Relaxed crystal structures

MgAl(HPO4)(PO4)·2H2O (P21), relaxed in r2SCAN+rVV10:
{"group": "P2_1", "cell": {"a": 4.94, "b": 7.72, "c": 9.866, "beta": 103.31}, "sites": [["Mg", "2a", 0.0094, -0.0033, 0.3478], ["Al", "2a", 0.2177, 0.5383, 0.1251], ["H", "2a", 0.2429, 0.1467, 0.1655], ["H", "2a", 0.251, 0.739, 0.8315], ["H", "2a", 0.2575, 0.8302, 0.6916], ["H", "2a", 0.281, 0.2774, 0.4919], ["H", "2a", 0.4048, 0.9729, 0.203], ["P", "2a", 0.3161, 0.2555, 0.9193], ["P", "2a", 0.3634, 0.6097, 0.4343], ["O", "2a", 0.1232, 0.0981, 0.8809], ["O", "2a", 0.1639, 0.7408, 0.7326], ["O", "2a", 0.2099, 0.7777, 0.4096], ["O", "2a", 0.2223, 0.0287, 0.1952], ["O", "2a", 0.2375, 0.4774, 0.5153], ["O", "2a", 0.2509, 0.3355, 0.0525], ["O", "2a", 0.2942, 0.3815, 0.8019], ["O", "2a", 0.326, 0.1505, 0.4809], ["O", "2a", 0.3817, 0.6862, 0.034], ["O", "2a", 0.4027, 0.5219, 0.2978]]}

MgGa(HAsO4)(AsO4)·2H2O (P21), relaxed in r2SCAN+rVV10:
{"group": "P2_1", "cell": {"a": 5.082, "b": 7.934, "c": 10.117, "beta": 104.35}, "sites": [["Mg", "2a", -0.0041, 0.006, 0.3451], ["Ga", "2a", 0.204, 0.533, 0.1215], ["H", "2a", 0.2092, 0.1405, 0.1558], ["H", "2a", 0.2556, 0.7359, 0.8298], ["H", "2a", 0.2611, 0.8353, 0.6977], ["H", "2a", 0.2649, 0.2834, 0.4822], ["H", "2a", 0.3651, 0.9729, 0.201], ["As", "2a", 0.3268, 0.2529, 0.9142], ["As", "2a", 0.3678, 0.6169, 0.4337], ["O", "2a", 0.1397, 0.0767, 0.8651], ["O", "2a", 0.1823, 0.7379, 0.7313], ["O", "2a", 0.209, 0.7976, 0.4026], ["O", "2a", 0.1851, 0.0264, 0.1864], ["O", "2a", 0.22, 0.4752, 0.5127], ["O", "2a", 0.2344, 0.3212, 0.0557], ["O", "2a", 0.3217, 0.3915, 0.7929], ["O", "2a", 0.3054, 0.16, 0.4679], ["O", "2a", 0.3482, 0.6847, 0.0206], ["O", "2a", 0.4313, 0.521, 0.2931]]}

CaGa(HPO4)(PO4)·2H2O (P21), relaxed in r2SCAN+rVV10:
{"group": "P2_1", "cell": {"a": 5.074, "b": 7.96, "c": 10.391, "beta": 102.43}, "sites": [["Ca", "2a", 0.0003, 0.001, 0.3534], ["Ga", "2a", 0.2172, 0.545, 0.118], ["H", "2a", 0.2523, 0.1545, 0.157], ["H", "2a", 0.2504, 0.7467, 0.842], ["H", "2a", 0.2868, 0.8516, 0.7218], ["H", "2a", 0.3149, 0.2771, 0.5006], ["H", "2a", 0.4062, 0.9829, 0.1857], ["P", "2a", 0.3146, 0.2564, 0.9249], ["P", "2a", 0.3686, 0.5963, 0.4159], ["O", "2a", 0.1305, 0.1021, 0.8854], ["O", "2a", 0.1837, 0.7593, 0.7474], ["O", "2a", 0.1955, 0.7496, 0.3911], ["O", "2a", 0.2386, 0.0421, 0.191], ["O", "2a", 0.2676, 0.4616, 0.4969], ["O", "2a", 0.2354, 0.3345, 0.0483], ["O", "2a", 0.3077, 0.3787, 0.8149], ["O", "2a", 0.3388, 0.1488, 0.505], ["O", "2a", 0.3926, 0.6877, 0.0247], ["O", "2a", 0.4164, 0.515, 0.2855]]}

CaGa(HAsO4)(AsO4)·2H2O (P21), relaxed in r2SCAN+rVV10:
{"group": "P2_1", "cell": {"a": 5.185, "b": 8.197, "c": 10.602, "beta": 103}, "sites": [["Ca", "2a", -0.0096, 0.0101, 0.3493], ["Ga", "2a", 0.2106, 0.5369, 0.1136], ["H", "2a", 0.2278, 0.1498, 0.15], ["H", "2a", 0.2543, 0.7427, 0.8419], ["H", "2a", 0.2912, 0.8521, 0.728], ["H", "2a", 0.2981, 0.283, 0.4962], ["H", "2a", 0.3719, 0.9816, 0.1827], ["As", "2a", 0.3197, 0.252, 0.9191], ["As", "2a", 0.3706, 0.6055, 0.4131], ["O", "2a", 0.1246, 0.0868, 0.8731], ["O", "2a", 0.1975, 0.7564, 0.7484], ["O", "2a", 0.193, 0.7719, 0.3833], ["O", "2a", 0.2036, 0.0393, 0.1788], ["O", "2a", 0.2543, 0.4648, 0.4989], ["O", "2a", 0.2239, 0.3287, 0.0508], ["O", "2a", 0.3338, 0.3839, 0.8043], ["O", "2a", 0.3168, 0.1583, 0.4971], ["O", "2a", 0.3698, 0.6766, 0.0177], ["O", "2a", 0.4297, 0.5161, 0.276]]}

SrAl(HAsO4)(AsO4)·2H2O (P21), relaxed in r2SCAN+rVV10:
{"group": "P2_1", "cell": {"a": 5.241, "b": 8.178, "c": 11.029, "beta": 100.66}, "sites": [["Sr", "2a", -0.0129, 0.0165, 0.3566], ["Al", "2a", 0.2251, 0.537, 0.1118], ["H", "2a", 0.2535, 0.1593, 0.1539], ["H", "2a", 0.2617, 0.7428, 0.8553], ["H", "2a", 0.3069, 0.8594, 0.7508], ["H", "2a", 0.3211, 0.2626, 0.5068], ["H", "2a", 0.4018, 0.9921, 0.1829], ["As", "2a", 0.3053, 0.253, 0.921], ["As", "2a", 0.3604, 0.5888, 0.3993], ["O", "2a", 0.0911, 0.0994, 0.8842], ["O", "2a", 0.2065, 0.765, 0.7678], ["O", "2a", 0.1822, 0.7547, 0.388], ["O", "2a", 0.2427, 0.0521, 0.1904], ["O", "2a", 0.254, 0.4392, 0.4793], ["O", "2a", 0.2284, 0.3395, 0.0496], ["O", "2a", 0.3214, 0.3823, 0.8089], ["O", "2a", 0.3315, 0.1391, 0.5219], ["O", "2a", 0.3977, 0.667, 0.0272], ["O", "2a", 0.4114, 0.515, 0.2607]]}

SrGa(HAsO4)(AsO4)·2H2O (P21), no spin, relaxed in r2SCAN+rVV10:
{"group": "P2_1", "cell": {"a": 5.245, "b": 8.256, "c": 11.011, "beta": 101.6}, "sites": [["Sr", "2a", -0.0147, 0.0142, 0.3546], ["Ga", "2a", 0.2135, 0.5379, 0.1101], ["H", "2a", 0.2432, 0.1546, 0.1501], ["H", "2a", 0.2547, 0.7459, 0.8518], ["H", "2a", 0.3007, 0.8602, 0.7469], ["H", "2a", 0.3207, 0.2704, 0.5044], ["H", "2a", 0.388, 0.9877, 0.1789], ["As", "2a", 0.3151, 0.2515, 0.922], ["As", "2a", 0.3648, 0.5929, 0.3999], ["O", "2a", 0.1197, 0.089, 0.8804], ["O", "2a", 0.2035, 0.765, 0.763], ["O", "2a", 0.1818, 0.7552, 0.379], ["O", "2a", 0.2285, 0.0474, 0.1846], ["O", "2a", 0.261, 0.4478, 0.4832], ["O", "2a", 0.2192, 0.3309, 0.0484], ["O", "2a", 0.3309, 0.3812, 0.8108], ["O", "2a", 0.3292, 0.1476, 0.5174], ["O", "2a", 0.3814, 0.6744, 0.019], ["O", "2a", 0.4239, 0.513, 0.2644]]}

ZnAl(HAsO4)(AsO4)·2H2O (P21), no spin, relaxed in r2SCAN+rVV10:
{"group": "P2_1", "cell": {"a": 5.064, "b": 7.967, "c": 10.022, "beta": 103.08}, "sites": [["Zn", "2a", -0.0062, 0.0028, 0.3454], ["Al", "2a", 0.2181, 0.5324, 0.124], ["H", "2a", 0.2097, 0.1414, 0.1616], ["H", "2a", 0.2608, 0.7344, 0.8315], ["H", "2a", 0.2606, 0.833, 0.6963], ["H", "2a", 0.2624, 0.2819, 0.4815], ["H", "2a", 0.3689, 0.9729, 0.201], ["As", "2a", 0.3179, 0.2532, 0.9152], ["As", "2a", 0.3701, 0.6182, 0.4348], ["O", "2a", 0.1084, 0.0896, 0.8663], ["O", "2a", 0.1724, 0.7429, 0.7349], ["O", "2a", 0.2116, 0.799, 0.4143], ["O", "2a", 0.1864, 0.0244, 0.1847], ["O", "2a", 0.2231, 0.4719, 0.5126], ["O", "2a", 0.2391, 0.3298, 0.0596], ["O", "2a", 0.3254, 0.39, 0.7928], ["O", "2a", 0.3045, 0.1588, 0.4683], ["O", "2a", 0.3662, 0.6725, 0.0253], ["O", "2a", 0.4262, 0.5274, 0.2894]]}

ZnGa(HPO4)(PO4)·2H2O (P21), no spin, relaxed in r2SCAN+rVV10:
{"group": "P2_1", "cell": {"a": 4.95, "b": 7.771, "c": 9.841, "beta": 103.21}, "sites": [["Zn", "2a", 0.0018, -0.0045, 0.3462], ["Ga", "2a", 0.2031, 0.54, 0.1238], ["H", "2a", 0.2266, 0.1448, 0.1648], ["H", "2a", 0.2494, 0.741, 0.8308], ["H", "2a", 0.261, 0.8326, 0.6913], ["H", "2a", 0.2835, 0.2774, 0.4891], ["H", "2a", 0.3873, 0.9707, 0.1998], ["P", "2a", 0.3292, 0.2559, 0.9209], ["P", "2a", 0.3608, 0.6099, 0.4356], ["O", "2a", 0.1528, 0.0933, 0.8757], ["O", "2a", 0.1589, 0.748, 0.732], ["O", "2a", 0.2006, 0.7738, 0.4069], ["O", "2a", 0.2025, 0.0252, 0.1885], ["O", "2a", 0.2361, 0.4757, 0.5158], ["O", "2a", 0.2424, 0.3274, 0.0519], ["O", "2a", 0.3142, 0.3839, 0.8053], ["O", "2a", 0.3346, 0.1534, 0.4755], ["O", "2a", 0.3658, 0.694, 0.0247], ["O", "2a", 0.4121, 0.5206, 0.3016]]}

MgGa(HPO4)(PO4)·2H2O (P21), relaxed in r2SCAN+rVV10:
{"group": "P2_1", "cell": {"a": 4.949, "b": 7.715, "c": 9.91, "beta": 103.88}, "sites": [["Mg", "2a", 0.0061, -0.0026, 0.3466], ["Ga", "2a", 0.2034, 0.5399, 0.1239], ["H", "2a", 0.2345, 0.1452, 0.1619], ["H", "2a", 0.2465, 0.7409, 0.831], ["H", "2a", 0.2625, 0.8317, 0.6931], ["H", "2a", 0.2817, 0.2776, 0.4904], ["H", "2a", 0.3951, 0.9719, 0.2016], ["P", "2a", 0.3281, 0.2555, 0.92], ["P", "2a", 0.3624, 0.609, 0.4347], ["O", "2a", 0.1557, 0.0886, 0.878], ["O", "2a", 0.1663, 0.7416, 0.7312], ["O", "2a", 0.207, 0.7759, 0.4043], ["O", "2a", 0.2127, 0.0277, 0.1928], ["O", "2a", 0.2356, 0.4781, 0.5157], ["O", "2a", 0.2447, 0.3273, 0.0506], ["O", "2a", 0.3013, 0.3827, 0.8036], ["O", "2a", 0.3285, 0.1516, 0.4778], ["O", "2a", 0.3633, 0.697, 0.0268], ["O", "2a", 0.4104, 0.5171, 0.3018]]}

CaAl(HPO4)(PO4)·2H2O (P21), relaxed in r2SCAN+rVV10:
{"group": "P2_1", "cell": {"a": 5.081, "b": 7.937, "c": 10.369, "beta": 101.66}, "sites": [["Ca", "2a", 0.0044, -0.0006, 0.3552], ["Al", "2a", 0.232, 0.5416, 0.1192], ["H", "2a", 0.263, 0.1551, 0.1604], ["H", "2a", 0.2561, 0.7418, 0.8441], ["H", "2a", 0.2877, 0.8481, 0.7233], ["H", "2a", 0.3152, 0.2718, 0.5029], ["H", "2a", 0.4197, 0.9837, 0.1886], ["P", "2a", 0.3005, 0.2555, 0.9239], ["P", "2a", 0.367, 0.5932, 0.416], ["O", "2a", 0.0942, 0.1126, 0.8891], ["O", "2a", 0.1834, 0.7573, 0.7507], ["O", "2a", 0.1964, 0.748, 0.399], ["O", "2a", 0.2527, 0.0427, 0.1956], ["O", "2a", 0.2684, 0.4558, 0.4965], ["O", "2a", 0.2435, 0.3409, 0.0503], ["O", "2a", 0.2977, 0.3772, 0.8133], ["O", "2a", 0.3387, 0.1431, 0.5091], ["O", "2a", 0.4164, 0.6745, 0.0336], ["O", "2a", 0.4047, 0.5169, 0.282]]}

CaAl(HAsO4)(AsO4)·2H2O (P21), relaxed in r2SCAN+rVV10:
{"group": "P2_1", "cell": {"a": 5.169, "b": 8.171, "c": 10.599, "beta": 102.17}, "sites": [["Ca", "2a", -0.0065, 0.0087, 0.3503], ["Al", "2a", 0.2252, 0.5339, 0.1161], ["H", "2a", 0.2396, 0.1522, 0.1537], ["H", "2a", 0.259, 0.7378, 0.8449], ["H", "2a", 0.2955, 0.8483, 0.731], ["H", "2a", 0.2968, 0.2789, 0.4984], ["H", "2a", 0.386, 0.9836, 0.1855], ["As", "2a", 0.3089, 0.2509, 0.9188], ["As", "2a", 0.3716, 0.6028, 0.4127], ["O", "2a", 0.0943, 0.0954, 0.8771], ["O", "2a", 0.1991, 0.7538, 0.7523], ["O", "2a", 0.1962, 0.771, 0.3891], ["O", "2a", 0.218, 0.0416, 0.1835], ["O", "2a", 0.2552, 0.4606, 0.4983], ["O", "2a", 0.2326, 0.3356, 0.0529], ["O", "2a", 0.3248, 0.3815, 0.8029], ["O", "2a", 0.3139, 0.1536, 0.5015], ["O", "2a", 0.3871, 0.6659, 0.0254], ["O", "2a", 0.4223, 0.5162, 0.2728]]}

MgAl(HAsO4)(AsO4)·2H2O (P21), relaxed in r2SCAN+rVV10:
{"group": "P2_1", "cell": {"a": 5.057, "b": 7.929, "c": 10.085, "beta": 103.72}, "sites": [["Mg", "2a", -0.0013, 0.0059, 0.346], ["Al", "2a", 0.2177, 0.5323, 0.1236], ["H", "2a", 0.2179, 0.1434, 0.1593], ["H", "2a", 0.2581, 0.7342, 0.8313], ["H", "2a", 0.2607, 0.8344, 0.6986], ["H", "2a", 0.2631, 0.2841, 0.4841], ["H", "2a", 0.3754, 0.9751, 0.2024], ["As", "2a", 0.3175, 0.2532, 0.9143], ["As", "2a", 0.3701, 0.6176, 0.4331], ["O", "2a", 0.1123, 0.0853, 0.8686], ["O", "2a", 0.1814, 0.7376, 0.7334], ["O", "2a", 0.2124, 0.7992, 0.4074], ["O", "2a", 0.1948, 0.0287, 0.1889], ["O", "2a", 0.2225, 0.475, 0.5126], ["O", "2a", 0.2407, 0.33, 0.0579], ["O", "2a", 0.3154, 0.3899, 0.7916], ["O", "2a", 0.3015, 0.1596, 0.4712], ["O", "2a", 0.3623, 0.6758, 0.027], ["O", "2a", 0.4253, 0.5241, 0.2894]]}

MgAl(HPO4)(PO4)·2H2O (P21), relaxed in r2SCAN:
{"group": "P2_1", "cell": {"a": 4.986, "b": 7.767, "c": 9.933, "beta": 102.92}, "sites": [["Mg", "2a", 0.0131, -0.0054, 0.3483], ["Al", "2a", 0.225, 0.5409, 0.1265], ["H", "2a", 0.2487, 0.1454, 0.1678], ["H", "2a", 0.2499, 0.7372, 0.8297], ["H", "2a", 0.2486, 0.8257, 0.6893], ["H", "2a", 0.2847, 0.2746, 0.4934], ["H", "2a", 0.4141, 0.9745, 0.2053], ["P", "2a", 0.3086, 0.2577, 0.92], ["P", "2a", 0.3614, 0.6097, 0.4353], ["O", "2a", 0.1128, 0.1035, 0.8836], ["O", "2a", 0.1585, 0.7383, 0.7326], ["O", "2a", 0.2106, 0.7772, 0.4126], ["O", "2a", 0.2335, 0.0287, 0.1995], ["O", "2a", 0.2379, 0.4781, 0.5165], ["O", "2a", 0.2517, 0.3383, 0.0539], ["O", "2a", 0.2855, 0.3832, 0.8034], ["O", "2a", 0.3297, 0.1494, 0.4823], ["O", "2a", 0.3943, 0.6856, 0.0371], ["O", "2a", 0.3983, 0.5238, 0.2988]]}
